Relaxed structures from a DFT study of Rh on W's site in free-standing monolayer 2H-WSe2

They can include metastable forms and reference structures, such as a clean host or a free molecule. Learned potentials proposed many of the starting structures, and made any amorphous part.

A slab (RhSe72W35, charge -2, net moment 1 μB), relaxed in rev-vdW-DF2:
108
Lattice="19.8263 0 0 -9.9132 17.1701 0 0 0 19" pbc="T T F"
Se 8.127 16.138 7.644
Se 13.204 1.911 7.827
Se 16.527 1.948 7.82
Se -1.636 4.812 7.849
Se 11.56 4.77 7.843
Se 14.871 4.782 7.843
Se -3.301 7.64 7.848
Se 9.91 7.627 7.843
Se 13.218 7.632 7.841
Se -4.949 10.493 7.848
Se -1.65 10.496 7.848
Se 1.645 10.49 7.844
Se 4.945 10.483 7.832
Se 8.254 10.479 7.827
Se 11.576 10.488 7.843
Se -6.567 13.349 7.847
Se 3.284 13.344 7.817
Se 6.581 13.32 7.778
Se 9.948 13.337 7.819
Se -0.007 13.352 7.843
Se 1.637 16.213 7.831
Se 4.914 16.211 7.777
Se 6.582 1.903 7.887
Se 9.897 1.906 7.851
Se 1.65 4.781 7.889
Se 4.937 4.752 7.888
Se 8.246 4.762 7.861
Se 0.002 7.639 7.868
Se 3.299 7.632 7.862
Se 6.597 7.62 7.852
Se -3.3 13.355 7.868
Se -4.951 16.211 7.888
Se -1.657 16.214 7.861
Se -0.041 1.902 8.012
Se 3.258 1.883 7.969
Se -8.293 16.186 8.014
W 16.491 0.005 9.411
W 8.249 14.277 9.411
W 8.256 2.856 9.544
W 11.56 2.86 9.519
W 14.857 2.859 9.507
W -3.297 5.74 9.532
W 6.601 5.723 9.545
W 9.911 5.722 9.527
W 13.215 5.727 9.521
W -4.958 8.585 9.525
W -1.656 8.599 9.536
W 1.653 8.601 9.541
W 4.953 8.594 9.531
W 8.255 8.581 9.52
W 11.567 8.581 9.521
W -6.592 11.447 9.531
W -3.296 11.439 9.535
W 0.001 11.45 9.528
W 3.3 11.449 9.514
W 6.593 11.442 9.502
W 9.903 11.436 9.507
W -1.64 14.304 9.539
W 1.65 14.306 9.513
W 4.949 14.305 9.467
W 0.005 17.165 9.529
W 3.293 17.161 9.501
W 4.952 2.861 9.586
W 1.61 2.961 9.634
W 18.089 2.963 9.566
W 3.302 5.749 9.564
W 0.001 5.75 9.567
W 11.608 14.183 9.565
W -4.936 14.298 9.566
W -6.547 17.086 9.633
W -3.286 17.158 9.563
Rh 0.602 0.351 9.792
Se 8.454 16.327 10.893
Se 6.622 13.384 11.146
Se 4.988 16.215 11.145
Se 6.621 1.903 11.242
Se 9.922 1.904 11.21
Se 13.214 1.898 11.189
Se 16.494 1.864 11.175
Se 4.958 4.785 11.243
Se 8.265 4.772 11.215
Se 11.567 4.767 11.2
Se 14.863 4.762 11.197
Se -3.313 7.643 11.212
Se 6.609 7.642 11.211
Se 9.911 7.634 11.201
Se 13.214 7.63 11.203
Se -0.005 7.668 11.227
Se 3.311 7.667 11.228
Se -4.952 10.481 11.211
Se -1.645 10.499 11.217
Se 1.659 10.513 11.211
Se 4.958 10.513 11.199
Se 8.249 10.495 11.19
Se 11.555 10.491 11.197
Se -3.278 13.335 11.226
Se 0.018 13.354 11.21
Se 3.321 13.366 11.18
Se 9.861 13.351 11.176
Se -1.62 16.207 11.226
Se 1.669 16.21 11.198
Se 3.304 1.909 11.27
Se -1.675 4.833 11.263
Se 1.661 4.858 11.286
Se -6.567 13.305 11.263
Se -4.878 16.182 11.284
Se -0.049 2.098 11.356
Se -8.126 16.081 11.354
